Relaxed structures: Pa-3 SrN2O6(110) on F-43m GaAs(110)

1 cell of SrN2O6(110) on 4 of GaAs(110), with [001] along [1-10]; the film is strained by +4.0% and +4.0% in the plane and −3.2% along its normal. The learned potential PET-MAD placed the film on the substrate, for up to three pairs of terminations. DFT then relaxed up to 6 Å on each side of the interface, with the rest of the substrate held and the rest of the film rigid, and the same atoms of each slab alone.

The interface (48 As, 48 Ga, 28 N, 84 O and 14 Sr atoms), relaxed in r2SCAN+rVV10:
222
Lattice="7.9899 0 0 0 11.2994 0 0 0 56" pbc="T T F"
As 3.987 1.229 6.584
As 7.982 1.229 6.584
As 3.987 6.878 6.584
As 7.982 6.878 6.584
Ga 1.99 2.421 7.253
Ga 5.985 2.421 7.253
Ga 1.99 8.071 7.253
Ga 5.985 8.071 7.253
Ga 3.994 0.015 8.737
Ga 7.989 0.015 8.737
Ga 3.994 5.665 8.737
Ga 7.989 5.665 8.737
As 1.995 4.246 8.837
As 5.99 4.246 8.837
As 1.995 9.896 8.837
As 5.99 9.896 8.837
As 3.994 1.387 10.803
As 7.989 1.387 10.803
Ga 1.997 2.811 10.834
Ga 5.992 2.811 10.834
As 3.994 7.037 10.803
As 7.989 7.037 10.803
Ga 1.997 8.46 10.834
Ga 5.992 8.46 10.834
Ga 0 0 12.816
Ga 3.995 0 12.816
As 1.998 4.237 12.816
As 5.992 4.237 12.816
Ga 0 5.65 12.816
Ga 3.995 5.65 12.816
As 1.998 9.887 12.816
As 5.992 9.887 12.816
As 0 1.412 14.814
As 3.995 1.412 14.814
Ga 1.998 2.825 14.814
Ga 5.992 2.825 14.814
As 0 7.062 14.814
As 3.995 7.062 14.814
Ga 1.998 8.475 14.814
Ga 5.992 8.475 14.814
Ga 0 0 16.811
Ga 3.995 0 16.811
As 1.998 4.237 16.811
As 5.992 4.237 16.811
Ga 0 5.65 16.811
Ga 3.995 5.65 16.811
As 1.998 9.887 16.811
As 5.992 9.887 16.811
As 0 1.412 18.809
As 3.995 1.412 18.809
Ga 1.998 2.825 18.809
Ga 5.992 2.825 18.809
As 0 7.062 18.809
As 3.995 7.062 18.809
Ga 1.998 8.475 18.809
Ga 5.992 8.475 18.809
Ga 0 0 20.806
Ga 3.995 0 20.806
As 1.998 4.237 20.806
As 5.992 4.237 20.806
Ga 0 5.65 20.806
Ga 3.995 5.65 20.806
As 1.998 9.887 20.806
As 5.992 9.887 20.806
As 0 1.412 22.803
As 3.995 1.412 22.803
Ga 1.998 2.825 22.803
Ga 5.992 2.825 22.803
As 0 7.062 22.803
As 3.995 7.062 22.803
Ga 1.998 8.475 22.803
Ga 5.992 8.475 22.803
Ga 4.01 11.232 24.742
As 1.997 4.259 24.785
As 5.999 4.267 24.798
Ga 0.002 5.689 24.826
Ga 3.999 5.679 24.817
As 1.99 9.847 24.835
As 6.001 9.822 24.841
Ga 7.976 11.258 24.765
As 4.035 1.446 26.654
As 7.958 1.442 26.706
Ga 2.004 2.775 26.725
Ga 5.989 2.893 26.823
As 4.005 7.078 26.857
As 7.985 7.058 26.897
Ga 1.997 8.48 26.909
Ga 6.001 8.51 26.959
Ga 4.098 11.052 28.32
Ga 7.931 11.085 28.436
Ga 7.954 5.226 28.526
Ga 4.01 5.333 28.554
As 2.033 3.961 28.795
As 2.049 9.942 28.922
As 5.954 3.957 28.998
As 5.99 9.795 29.095
O 3.924 6.442 30.342
O 0.277 7.804 30.485
O 7.756 1.651 30.57
O 0.272 5.645 30.638
N 0.662 6.78 31.061
N 4.296 5.886 31.428
O 5.934 0.979 31.573
N 7.001 1.597 31.56
Sr 1.456 3.542 31.812
O 3.671 4.925 31.91
O 2 0.841 31.982
O 5.305 6.33 31.999
O 1.447 6.827 32.036
Sr 1.665 9.434 31.972
O 7.37 2.229 32.62
N 3.061 0.903 32.654
O 3.506 2.019 33.002
O 3.655 11.149 32.974
O 7.542 10.551 33.076
O 7.383 8.393 33.175
O 7.719 5.099 33.38
O 3.577 8.109 33.375
N 6.945 9.523 33.487
O 5.937 9.632 34.214
Sr 5.76 1.057 34.327
O 1.416 4.183 34.379
N 0.346 4.849 34.428
Sr 5.767 6.69 34.449
N 3.105 8.456 34.477
O 2.05 9.153 34.511
O 5.482 3.818 34.601
N 4.455 3.883 35.311
O 7.906 5.243 35.538
O 3.654 8.126 35.542
O 3.97 5.008 35.605
O 7.932 2.149 35.695
O 3.904 2.84 35.729
O 0.123 11.289 35.721
O 3.891 11.065 35.943
O 7.653 8.047 35.996
N 0.532 1.117 36.087
O 1.54 1.198 36.839
N 4.433 0.01 37.041
O 5.856 7.391 37.04
O 5.619 0.442 37.08
Sr 1.736 3.929 37.056
N 7.042 7.824 37.072
Sr 1.735 9.577 37.059
O 1.938 6.648 37.289
N 2.95 6.738 38.029
O 3.822 11.09 38.118
O 7.6 8.019 38.179
O 7.535 4.964 38.32
O 7.386 2.832 38.36
O 3.55 5.72 38.431
O 3.388 7.849 38.378
O 3.599 2.657 38.56
O 7.809 10.878 38.62
N 6.941 3.939 38.72
O 5.93 4.021 39.465
Sr 5.733 1.106 39.687
N 3.043 2.85 39.668
O 1.864 3.295 39.708
Sr 5.734 6.749 39.69
O 1.615 10.228 39.668
N 0.426 10.657 39.698
O 5.534 9.475 39.913
O 3.654 2.63 40.745
N 4.526 9.564 40.659
O 7.861 10.85 40.806
O 7.925 7.791 40.945
O 0.084 5.659 40.982
O 4.083 10.674 41.013
O 3.927 8.546 41.066
O 3.879 5.468 41.19
O 7.653 2.397 41.256
N 0.532 6.767 41.347
O 1.54 6.848 42.099
O 5.856 1.741 42.3
N 7.042 2.175 42.332
Sr 1.735 3.928 42.319
N 4.433 5.659 42.301
O 5.619 6.091 42.339
Sr 1.736 9.579 42.316
O 1.938 0.998 42.549
N 2.95 1.089 43.289
O 7.6 2.369 43.439
O 3.822 5.441 43.378
O 7.373 8.542 43.61
O 3.549 0.069 43.659
O 3.331 2.211 43.682
O 7.555 10.699 43.743
O 3.68 8.239 43.763
O 7.835 5.338 43.953
N 6.958 9.637 44.045
O 5.946 9.678 44.778
O 1.461 4.269 44.913
N 3.113 8.428 44.853
O 2.03 9.053 44.887
N 0.372 4.905 44.99
Sr 5.791 6.789 44.994
Sr 5.685 1.044 45.056
O 5.536 3.773 45.229
O 3.616 8.009 45.912
N 4.585 3.868 46.016
O 7.839 5.108 46.106
O 4.126 4.99 46.343
O 7.698 8.069 46.42
O 7.894 2.07 46.518
O 4.042 2.829 46.477
O 3.724 10.984 46.457
O 0.3 11.24 46.684
N 0.548 1.107 47.026
Sr 1.852 3.907 47.405
O 6.016 7.324 47.548
N 7.086 7.942 47.533
Sr 1.86 9.232 47.518
N 4.4 10.989 47.536
O 5.486 0.293 47.55
O 1.809 6.472 47.718
O 1.439 1.35 47.877
O 3.962 10.404 48.535
O 7.593 8.438 48.552
N 2.342 6.455 48.89
O 2.517 5.336 49.428
O 2.645 7.508 49.428

The strained slab of Pa-3 SrN2O6(110) alone (28 N, 84 O and 14 Sr atoms), relaxed in r2SCAN+rVV10:
126
Lattice="7.9899 0 0 0 11.2994 0 0 0 33.6" pbc="T T F"
O 0.823 5.912 7.148
O 0.922 8.088 7.155
N 1.13 6.975 7.69
O 7.547 3.026 8.001
O 3.888 5.066 7.97
O 2.025 0.863 8.728
O 1.69 6.955 8.839
O 6.018 1.824 8.976
N 7.101 2.436 8.999
Sr 1.653 4.206 9.013
N 4.389 5.553 8.996
O 5.435 6.226 8.972
Sr 1.658 9.573 9.104
N 2.96 1.072 9.544
O 3.249 2.232 9.877
O 3.596 0.086 10.016
O 7.769 2.455 10.084
O 3.81 5.361 10.119
O 7.458 10.631 10.08
O 7.386 8.462 10.186
O 3.63 8.336 10.418
N 6.925 9.576 10.531
O 7.822 5.411 10.584
O 5.962 9.657 11.313
Sr 5.826 1.102 11.483
Sr 5.685 6.684 11.539
N 3.107 8.552 11.528
O 1.456 4.408 11.61
O 2.033 9.219 11.605
N 0.36 5.025 11.652
O 5.549 3.777 11.762
N 4.525 3.818 12.482
O 3.624 8.122 12.573
O 7.798 5.241 12.744
O 3.928 2.757 12.787
O 0.154 11.277 12.823
O 7.938 2.138 12.864
O 4.097 4.917 12.906
O 7.672 8.033 13.128
O 3.917 11.041 13.073
N 0.551 1.103 13.219
O 1.559 1.184 13.971
O 5.638 0.427 14.211
Sr 1.755 3.915 14.188
O 5.875 7.376 14.172
N 7.061 7.81 14.204
Sr 1.754 9.563 14.191
N 4.452 11.295 14.173
O 1.957 6.633 14.421
N 2.969 6.724 15.161
O 7.619 8.005 15.311
O 3.841 11.076 15.25
O 7.405 2.817 15.492
O 7.553 4.95 15.452
O 3.407 7.835 15.51
O 3.569 5.706 15.562
O 3.618 2.643 15.691
O 7.828 10.863 15.752
N 6.96 3.925 15.851
O 5.949 4.007 16.597
Sr 5.752 1.092 16.819
N 3.062 2.836 16.8
O 1.882 3.28 16.84
Sr 5.753 6.734 16.822
O 1.633 10.213 16.8
N 0.445 10.642 16.83
O 5.553 9.46 17.045
N 4.544 9.55 17.791
O 3.673 2.616 17.877
O 7.88 10.836 17.938
O 0.103 5.645 18.114
O 7.944 7.777 18.077
O 4.102 10.659 18.145
O 3.945 8.532 18.198
O 3.898 5.454 18.322
O 7.672 2.383 18.388
N 0.551 6.752 18.479
O 1.559 6.834 19.23
O 5.875 1.727 19.432
N 4.452 5.645 19.433
Sr 1.755 9.564 19.448
N 7.061 2.16 19.463
Sr 1.754 3.913 19.451
O 5.638 6.077 19.471
O 1.957 0.984 19.681
N 2.969 1.074 20.421
O 3.841 5.426 20.51
O 7.619 2.355 20.571
O 7.392 8.527 20.742
O 3.568 0.055 20.791
O 3.35 2.197 20.814
O 3.699 8.225 20.895
O 7.573 10.685 20.875
O 7.853 5.324 21.085
N 6.977 9.623 21.177
O 5.965 9.664 21.91
O 1.48 4.255 22.044
N 3.132 8.413 21.985
O 2.049 9.039 22.019
N 0.391 4.89 22.122
Sr 5.81 6.775 22.126
Sr 5.704 1.029 22.188
O 5.555 3.759 22.361
O 3.635 7.995 23.044
N 4.604 3.853 23.148
O 7.858 5.094 23.237
O 4.145 4.976 23.475
O 7.913 2.056 23.65
O 4.061 2.815 23.609
O 7.717 8.055 23.552
O 3.743 10.97 23.588
O 0.319 11.225 23.816
N 0.567 1.093 24.158
Sr 1.871 3.893 24.537
Sr 1.879 9.218 24.649
O 5.505 0.279 24.682
O 6.035 7.31 24.68
N 7.105 7.928 24.665
N 4.419 10.975 24.668
O 1.828 6.458 24.85
O 1.458 1.335 25.009
O 7.611 8.424 25.684
O 3.981 10.39 25.667
N 2.361 6.441 26.021
O 2.536 5.322 26.56
O 2.664 7.494 26.56
